Relaxed crystal structures

Na2EuAu2 (P-3m1), relaxed in PBE:
{"group": "P-3m1", "cell": {"a": 5.13, "c": 6.175}, "sites": [["Eu", "1a", 0, 0, 0], ["Na", "2d", "1/3", "2/3", 0.6333], ["Au", "2d", "1/3", "2/3", 0.1383]]}

Na2EuHg2 (P-3m1), relaxed in PBE:
{"group": "P-3m1", "cell": {"a": 5.403, "c": 6.352}, "sites": [["Eu", "1a", 0, 0, 0], ["Na", "2d", "1/3", "2/3", 0.6305], ["Hg", "2d", "1/3", "2/3", 0.1349]]}

Na2EuPt2 (P-3m1), relaxed in PBE:
{"group": "P-3m1", "cell": {"a": 4.875, "c": 6.039}, "sites": [["Eu", "1a", 0, 0, 0], ["Na", "2d", "1/3", "2/3", 0.6304], ["Pt", "2d", "1/3", "2/3", 0.13]]}

Li2EuAu2 (P-3m1), relaxed in PBE:
{"group": "P-3m1", "cell": {"a": 5.072, "c": 5.308}, "sites": [["Eu", "1a", 0, 0, 0], ["Li", "2d", "1/3", "2/3", 0.6459], ["Au", "2d", "1/3", "2/3", 0.1584]]}

Li2EuRh2 (I4/mmm), relaxed in r2SCAN:
{"group": "I4/mmm", "cell": {"a": 4.013, "c": 11.176}, "sites": [["Eu", "2a", 0, 0, 0], ["Li", "4d", 0, 0.5, 0.25], ["Rh", "4e", 0, 0, 0.3893]]}
